Relaxed structures: Mg3Sn on amorphous HfSiO4

The learned potential PET-MAD made the oxide and the electrode by melting and quenching. DFT then relaxed the atoms toward forces of 0.1 eV/Å.

A periodic stack of oxide and electrode (Hf19Mg38O76Si19Sn12), relaxed in r2SCAN:
164
Lattice="10.5 0 0 0 10.5 0 0 0 26.5424" pbc="T T T"
Si 3.717 3.935 0.073
O 7.286 5.161 0.122
Si 6.425 6.554 0.139
Si 6.914 3.58 0.21
O 3.254 5.502 0.194
O 3.257 8.177 0.172
Si 2.881 9.759 0.188
O 7.366 7.771 0.566
O 6.756 0.104 0.814
O 0.11 5.721 0.772
Si 10.388 10.087 0.842
O 4.025 0.123 0.913
Si 3.651 6.838 1.062
O 1.536 10.084 1.143
O 5.246 6.583 1.269
O 3.289 3.249 1.481
O 9.671 8.821 1.503
O 7.542 2.998 1.58
Si 5.383 0.194 1.772
O 9.999 0.84 1.797
Hf 7.771 9.012 2.011
O 0.392 2.982 2.305
O 2.904 6.999 2.457
Hf 0.366 4.937 2.578
O 5.6 9.257 2.554
O 5.295 1.348 2.84
Hf 8.899 2.354 2.832
Hf 1.182 0.995 3.098
Si 3.301 3.494 3.063
O 8.052 0.278 3.313
O 2.271 4.674 3.445
O 2.798 2.059 3.702
O 9.232 4.259 3.672
O 7.497 7.89 3.654
O 4.678 3.731 3.881
O 0.572 6.406 4.005
O 1.324 9.972 4.208
O 4.971 6.554 4.286
Hf 5.394 8.499 4.425
O 10.344 1.638 4.498
Hf 2.821 6.599 4.462
O 7.686 2.353 4.671
Si 7.584 0.689 4.816
Hf 4.652 1.63 4.808
O 3.483 8.537 4.799
O 6.098 0.105 5.103
O 7.418 5.665 5.095
Si 7.796 7.245 5.126
Si 0.103 6.693 5.549
Hf 5.372 4.853 5.555
O 9.279 7.629 5.591
Hf 8.677 4.078 5.696
O 3.474 0.528 5.877
O 8.654 0.278 5.959
O 3.527 5.448 6.043
O 1.445 7.48 6.006
O 6.67 8.04 5.991
Hf 2.168 9.6 6.028
Si 10.014 1.188 6.069
O 5.176 2.868 6.231
O 10.186 5.294 6.243
O 0.688 0.386 6.825
O 9.664 2.618 6.778
Mg 6.033 7.838 7.836
Mg 3.647 5.713 8.068
Mg 5.045 2.458 8.217
Sn 6.886 4.929 8.33
Mg 10.261 3.467 8.528
Mg 1.355 0.622 8.837
Sn 3.118 8.577 8.783
Sn 2.485 3.4 9.387
Sn 5.587 9.91 9.688
Sn 9.527 1.474 10.414
Mg 6.147 6.887 10.553
Mg 5.12 4.148 10.742
Mg 3.741 1.394 11.013
Mg 6.731 1.63 10.966
Mg 8.42 4.194 11.038
Mg 2.747 6.062 11.073
Mg 3.724 8.904 11.76
Mg 1.056 10.371 11.924
Mg 1.111 2.936 12.085
Mg 6.953 9.108 12.261
Sn 0.274 5.712 12.683
Mg 7.987 6.376 13.125
Mg 8.811 0.973 13.18
Mg 5.062 6.583 13.226
Mg 6.544 3.544 13.368
Sn 3.771 4.072 13.471
Sn 9.918 8.732 13.547
Mg 3.067 1.189 13.923
Sn 5.983 0.7 13.982
Mg 2.231 7.298 13.98
Mg 9.328 3.769 14.242
Mg 1.588 4.234 15.13
Mg 4.555 8.936 15.072
Mg 0.364 1.372 15.155
Mg 7.777 9.14 15.317
Mg 9.936 6.416 15.449
Mg 7.19 5.089 15.944
Mg 7.846 1.892 16.015
Mg 4.79 2.639 16.028
Mg 4.114 5.809 16.022
Mg 0.764 8.867 16.251
Sn 2.698 0.359 16.706
Sn 6.223 7.541 17.225
Mg 9.975 3.858 17.43
Sn 1.547 6.151 17.499
Mg 3.486 8.26 17.854
Mg 10.127 0.562 18.124
Mg 2.348 2.862 18.09
Mg 7.024 10.2 18.106
Mg 9.119 7.871 18.188
O 9.27 4.138 19.396
O 9.231 6.85 19.981
O 10.19 1.082 20.106
O 2.223 2.312 20.07
Hf 0.27 3.033 20.338
Si 8.594 5.299 20.281
O 7.021 5.257 20.465
O 7.79 0.404 21.05
O 4 3.89 21.164
Si 9.297 0.859 21.455
O 6.193 2.482 21.472
Si 2.913 2.787 21.471
Si 9.948 6.89 21.516
O 9.496 5.288 21.714
O 1.016 7.113 21.692
Hf 5.808 4.421 21.799
O 9.325 2.463 21.95
Si 6.6 1.038 21.986
O 1.522 3.563 22.06
O 5.402 10.486 22.143
O 9.109 7.891 22.441
O 9.948 10.43 22.565
O 3.233 1.713 22.66
O 2.08 9.534 22.895
O 4.694 5.728 22.968
O 6.655 7.469 23.021
O 7.153 4.323 23.311
Hf 2.086 7.498 23.327
O 7.409 1.332 23.438
Hf 3.888 10.408 23.424
O 4.089 8.149 23.625
Si 5.28 7.005 23.731
Si 8.072 7.874 23.701
Hf 8.528 3.155 23.782
Hf 1.416 3.551 24.104
O 0.511 1.816 24.247
O 1.589 5.701 24.245
Hf 0.601 10.318 24.159
O 7.842 9.287 24.451
O 10.035 4.276 24.65
O 0.72 8.071 24.665
O 8.675 6.802 24.751
O 5.235 0.225 24.887
Hf 7.068 0.391 25.252
O 5.638 6.759 25.288
O 2.53 10.322 25.261
O 2.896 3.318 25.387
Hf 10.43 6.209 25.405
O 7.601 2.579 25.613
O 9.974 10.346 25.873
O 5.303 3.565 26.508

A periodic stack of oxide and electrode (Hf19Mg38O76Si19Sn12), relaxed in r2SCAN:
164
Lattice="10.5 0 0 0 10.5 0 0 0 26.1931" pbc="T T T"
Si 4.387 5.71 0.042
O 6.221 1.259 0.178
Si 1.492 7.636 0.201
O 8.74 8.503 0.299
O 9.215 0.906 0.385
O 3.774 0.136 0.505
Hf 5.915 3.355 0.502
O 5.144 6.994 0.536
O 6.031 9.327 0.782
O 1.29 9.015 1.026
Si 5.299 0.235 1.059
Hf 1.954 0.493 1.188
O 4.069 4.615 1.206
O 2.203 6.721 1.375
O 8.867 6.312 1.499
Si 5.556 8.049 1.66
O 0.18 4.236 1.842
Hf 2.119 4.042 1.9
Si 9.165 1.079 2.003
O 6.615 4.339 2.194
O 2.351 2.113 2.319
O 0.211 0.781 2.518
Hf 8.605 8.376 2.533
O 4.258 8.479 2.523
O 8.305 10.291 2.499
O 5.264 0.656 2.601
O 8.664 2.502 2.56
O 6.805 7.67 2.58
Hf 8.95 4.515 2.672
Hf 2.246 7.973 3.002
O 2.447 10.006 3.142
O 0.183 8.185 3.438
Si 5.927 4.619 3.68
O 5.026 5.99 3.726
O 2.337 4.686 3.786
Hf 4.491 10.141 4.101
O 5.112 3.354 4.224
O 9.783 5.447 4.214
Hf 1.354 0.95 4.297
O 7.248 4.917 4.593
O 8.526 8.663 4.645
O 3.127 7.469 4.717
O 0.942 2.743 4.892
Si 4.709 7.025 4.954
O 5.454 8.488 4.952
Si 10.128 8.631 4.961
O 3.249 0.96 5.054
Si 1.917 4.021 5.198
O 5.796 0.56 5.309
O 0.296 10.059 5.337
Si 10.175 5.803 5.735
Mg 7.006 9.479 5.844
Hf 4.814 2.241 5.896
O 10.462 7.402 5.946
O 1.059 5.057 6.132
O 3.112 3.533 6.194
O 5.275 6.282 6.317
O 6.437 3.211 6.747
Hf 6.98 5.071 6.66
O 9.016 5.359 6.803
Mg 9.425 10.416 7.85
Mg 2.428 3.547 8.126
Mg 5.346 7.219 8.265
Mg 7.203 2.34 8.489
Sn 4.358 1.336 8.805
Mg 9.548 4.997 8.803
Mg 6.607 9.915 8.816
Sn 10.349 2.309 9.082
Sn 0.91 9.15 9.496
Mg 2.61 6.465 9.584
Mg 8.227 7.647 9.652
Sn 6.708 4.968 9.764
Mg 3.946 9.257 10.259
Mg 2.048 1.148 10.643
Mg 4.087 3.752 10.678
Mg 9.124 0.211 10.823
Mg 1.079 4.03 10.915
Sn 0.111 6.698 10.889
Mg 6.07 1.339 11.046
Mg 8.491 3.091 11.295
Mg 5.041 6.615 11.308
Sn 6.769 8.931 11.755
Mg 8.159 5.84 12.338
Mg 1.772 9.056 12.429
Mg 2.487 5.881 12.71
Sn 4.077 0.61 12.985
Mg 9.415 8.496 12.97
Mg 7.48 0.82 13.543
Mg 2.096 2.701 13.489
Sn 10.396 0.691 13.635
Mg 4.351 8.284 13.727
Mg 9.455 3.541 14.08
Sn 9.318 6.537 15.097
Mg 7.26 8.599 15.091
Mg 1.86 7.385 15.246
Mg 4.223 5.345 15.293
Mg 2.336 10.494 15.28
Mg 6.435 3.238 15.5
Mg 5.425 0.283 15.641
Sn 1.316 4.505 15.643
Mg 10.106 9.29 15.914
Mg 8.511 1.278 16.346
Sn 3.669 2.465 16.303
Sn 4.785 7.946 16.545
Mg 6.878 5.994 16.824
Mg 9.178 4.134 17.105
Mg 0.932 2.149 17.641
Mg 3.481 9.739 18.282
Mg 6.607 3.444 18.771
Si 3.661 2.3 18.905
O 4.128 0.759 19.42
O 2.038 2.371 19.414
O 4.719 3.353 19.633
O 2.908 9.11 20.135
O 7.14 2.904 20.626
O 1.296 6.981 20.776
O 3.96 6.824 20.914
Si 2.654 7.801 21.011
O 1.105 4.405 21.326
Hf 3.804 0.096 21.389
Hf 1.454 2.482 21.39
O 10.072 1.988 21.464
O 3.591 2.087 21.593
Hf 5.323 3.204 21.669
O 7.971 10.293 21.729
O 5.408 9.501 21.804
Hf 8.185 1.757 21.885
O 6.19 5.427 21.938
Si 0.787 5.861 21.868
O 1.722 0.349 21.995
Si 4.711 6.067 22.128
O 9.731 6.096 22.194
O 3.913 4.657 22.417
O 6.104 1.562 22.535
Si 6.872 9.372 22.495
O 7.358 7.834 22.621
O 2.528 8.361 22.619
Hf 7.977 6.003 22.992
O 8.117 3.861 23.238
O 1.7 6.09 23.235
O 4.435 6.987 23.44
O 1.845 2.813 23.576
O 3.679 0.169 23.7
Hf 1.674 10.049 23.747
Si 2.838 7.075 23.881
O 8.405 1.527 24.064
O 6.808 9.934 24.095
O 10.242 9.703 24.192
Hf 5.244 1.156 24.303
Hf 3.551 3.815 24.273
Si 8.567 3.072 24.585
O 8.309 6.286 24.943
Si 1.091 2.645 25.025
O 10.122 3.255 24.971
O 2.296 8.185 25.025
Hf 8.624 10.195 25.134
O 3.14 5.899 25.19
O 5.38 4.808 25.295
O 1.339 1.047 25.423
O 4.356 2.506 25.568
O 0.198 6.876 25.847
O 7.667 3.454 25.858
O 2.012 3.539 25.986
Si 9.103 6.912 26.177

A periodic stack of oxide and electrode (Hf19Mg38O76Si19Sn12), relaxed in r2SCAN:
164
Lattice="10.5 0 0 0 10.5 0 0 0 27.2812" pbc="T T T"
Hf 1.969 9.043 0.046
O 4.076 9.76 0.129
O 9.47 3.531 0.203
O 2.083 2.981 0.504
Si 9.102 8.49 0.48
O 5.883 7.594 0.817
O 8.673 10.058 0.78
O 1.52 0.168 0.956
O 4.505 1.61 1.064
Hf 7.811 3.999 1.11
Hf 0.42 4.3 1.241
O 2.938 7.743 1.372
O 7.491 1.953 1.67
O 8.959 7.654 1.839
Si 7.855 0.364 1.891
Hf 2.37 1.564 1.981
Hf 4.922 8.794 1.996
O 6.334 10.332 2.197
O 9.119 4.859 2.318
O 6.062 4.035 2.528
O 0.949 6.046 2.495
O 0.655 2.679 2.559
Si 2.299 6.965 2.703
Hf 5.551 2.068 2.84
O 3.537 10.156 2.874
O 3.586 6.096 3.197
O 8.806 0.341 3.282
Hf 9.377 6.579 3.438
O 3.6 2.482 3.455
O 1.689 8.331 3.466
O 5.569 7.917 3.644
Hf 5.484 5.631 3.833
O 1.572 0.674 3.949
O 7.429 6.278 4.004
Si 2.407 9.715 3.987
Hf 10.272 2.052 4.274
O 8.515 2.929 4.528
O 9.074 8.401 4.468
O 5.787 1.328 4.587
Si 8.864 9.973 4.71
O 6.082 4.11 5.245
O 10.04 5.697 5.24
Hf 2.937 2.307 5.403
O 0.982 3.086 5.424
Hf 6.845 7.88 5.38
O 2.986 9.424 5.44
O 7.425 9.909 5.449
O 9.89 0.415 5.552
O 2.236 6.621 5.581
Si 7.462 3.364 5.681
O 5.176 6.487 5.736
O 3.359 4.081 5.986
Hf 5.881 0.5 6.445
Hf 1.524 5.072 6.475
Hf 3.565 7.761 6.459
O 4.009 1.185 6.63
Si 9.121 5.739 6.612
O 8.073 6.96 6.635
O 7.132 2.136 6.708
O 8.256 4.344 6.741
O 5.499 8.893 6.654
Mg 4.97 4.837 6.928
Mg 0.08 0.508 7.589
O 10.327 5.637 7.702
Mg 3.066 0.375 8.262
Mg 7.449 2.888 8.544
Mg 5.608 8.271 8.736
Sn 1.822 2.999 8.904
Mg 1.128 8.474 8.917
Mg 3.28 6.098 9.071
Sn 5.948 0.524 9.618
Mg 10.203 5.445 9.699
Mg 8.729 9.967 9.697
Sn 5.665 4.589 9.904
Sn 7.731 7.053 10.026
Sn 9.708 2.369 10.064
Mg 3.607 9.203 10.597
Mg 3.856 2.229 10.708
Mg 1.057 0.386 10.965
Sn 1.802 6.769 11.354
Mg 6.73 2.41 11.581
Mg 4.905 6.762 11.602
Mg 9.832 8.032 11.728
Mg 1.496 3.962 11.911
Mg 6.829 9.103 11.929
Mg 7.918 5.245 12.184
Mg 4.445 0.25 13.044
Mg 9.454 2.622 12.99
Mg 1.913 8.998 13.21
Mg 4.298 3.401 13.544
Sn 1.745 1.614 13.679
Mg 9.744 10.232 13.857
Sn 7.085 1.031 14.1
Mg 2.642 6.073 14.194
Sn 5.569 6.075 14.339
Sn 8.51 7.575 14.354
Mg 7.273 3.786 14.683
Mg 10.042 5.114 14.742
Mg 6.159 8.938 15.04
Sn 3.417 9.076 15.637
Mg 9.473 2.033 15.841
Mg 1.86 3.581 15.75
Mg 4.301 1.368 15.851
Mg 0.817 7.663 16.011
Mg 4.758 4.296 16.541
Mg 1.406 0.439 16.593
Mg 7.637 6.091 16.688
Sn 9.183 9.451 16.757
Mg 4.773 7.151 17.31
Mg 0.313 5.378 18.233
Mg 2.696 3.283 18.567
Mg 7.66 8.181 18.915
O 1.284 4.316 19.657
O 8.43 4.176 20.339
Si 9.221 5.653 20.311
O 7.493 9.47 20.511
O 3.214 3.154 20.641
O 8.092 6.918 20.587
O 5.441 0.63 21.13
O 7.912 1.615 21.055
Si 1.978 4.196 21.092
O 6.062 3.5 21.183
Si 7.014 0.294 21.316
Si 7.657 3.211 21.338
O 2.547 5.617 21.671
Hf 4.671 2.349 21.76
O 9.959 5.578 21.834
Hf 7.762 8.135 22.128
O 1.29 3.435 22.391
O 2.364 8.162 22.589
O 8.057 3.459 22.893
O 6.156 7.388 22.908
O 7.303 10.162 22.872
Si 2.433 6.588 22.966
O 2.398 1.181 23.199
O 9.31 7.675 23.222
Si 9.976 6.184 23.331
O 3.71 3.375 23.414
O 5.747 1.91 23.519
Si 2.172 2.756 23.573
Hf 2.751 9.752 23.687
O 1.052 6.211 23.796
O 3.823 6.391 23.858
O 6.138 5.011 23.954
O 4.653 9.63 24.022
Si 5.428 6.534 24.054
Si 7.708 4.304 24.215
O 8.937 5.358 24.356
Hf 6.105 0.25 24.499
Hf 5.096 3.305 24.991
O 1.702 3.102 25.081
O 7.136 3.355 25.411
O 2.063 9.373 25.384
O 5.832 7.06 25.52
O 4.45 1.482 25.704
O 3.833 4.233 26.163
Si 2.266 3.904 26.421
O 6.347 0.224 26.503
O 8.064 7.89 26.642
O 1.335 5.123 26.906
Si 6.733 6.977 26.89
Si 4.855 0.63 27.063
O 7.099 5.45 27.264
O 0.118 8.405 27.252
